Relaxed crystal structures

Gd3Si2B2 (Immm), relaxed in r2SCAN:
{"group": "Immm", "cell": {"a": 3.597, "b": 16.635, "c": 4.176}, "sites": [["Gd", "2d", 0.5, 0, 0.5], ["Gd", "4h", 0, 0.1832, 0.5], ["Si", "4h", 0, 0.3764, 0.5], ["B", "4g", 0, 0.0527, 0]]}

Gd2SiB (Amm2), relaxed in r2SCAN:
{"group": "Amm2", "cell": {"a": 3.598, "b": 4.122, "c": 10.619}, "sites": [["Gd", "2a", 0, 0, 0.638], ["Gd", "2b", 0.5, 0, 0.3458], ["Si", "2b", 0.5, 0, 0.0408], ["B", "2a", 0, 0, 0.9337]]}

Gd6Si3B (Amm2), relaxed in r2SCAN:
{"group": "Amm2", "cell": {"a": 4.105, "b": 10.739, "c": 10.569}, "sites": [["Gd", "4d", 0, 0.2542, 0.25], ["Gd", "2b", 0.5, 0, 0.3208], ["Gd", "2b", 0.5, 0, 0.6844], ["Gd", "4e", 0.5, 0.1688, 0.9922], ["Si", "2a", 0, 0, 0.0991], ["Si", "4d", 0, 0.3866, 0.9997], ["B", "2a", 0, 0, 0.898]]}

Gd3Si3B (Imm2), relaxed in r2SCAN:
{"group": "Imm2", "cell": {"a": 3.743, "b": 4.229, "c": 17.044}, "sites": [["Gd", "2a", 0, 0, 0.491], ["Gd", "2b", 0, 0.5, 0.1685], ["Gd", "2b", 0, 0.5, 0.8032], ["Si", "2a", 0, 0, 0.934], ["Si", "2b", 0, 0.5, 0.6172], ["Si", "2b", 0, 0.5, 0.3501], ["B", "2a", 0, 0, 0.0543]]}
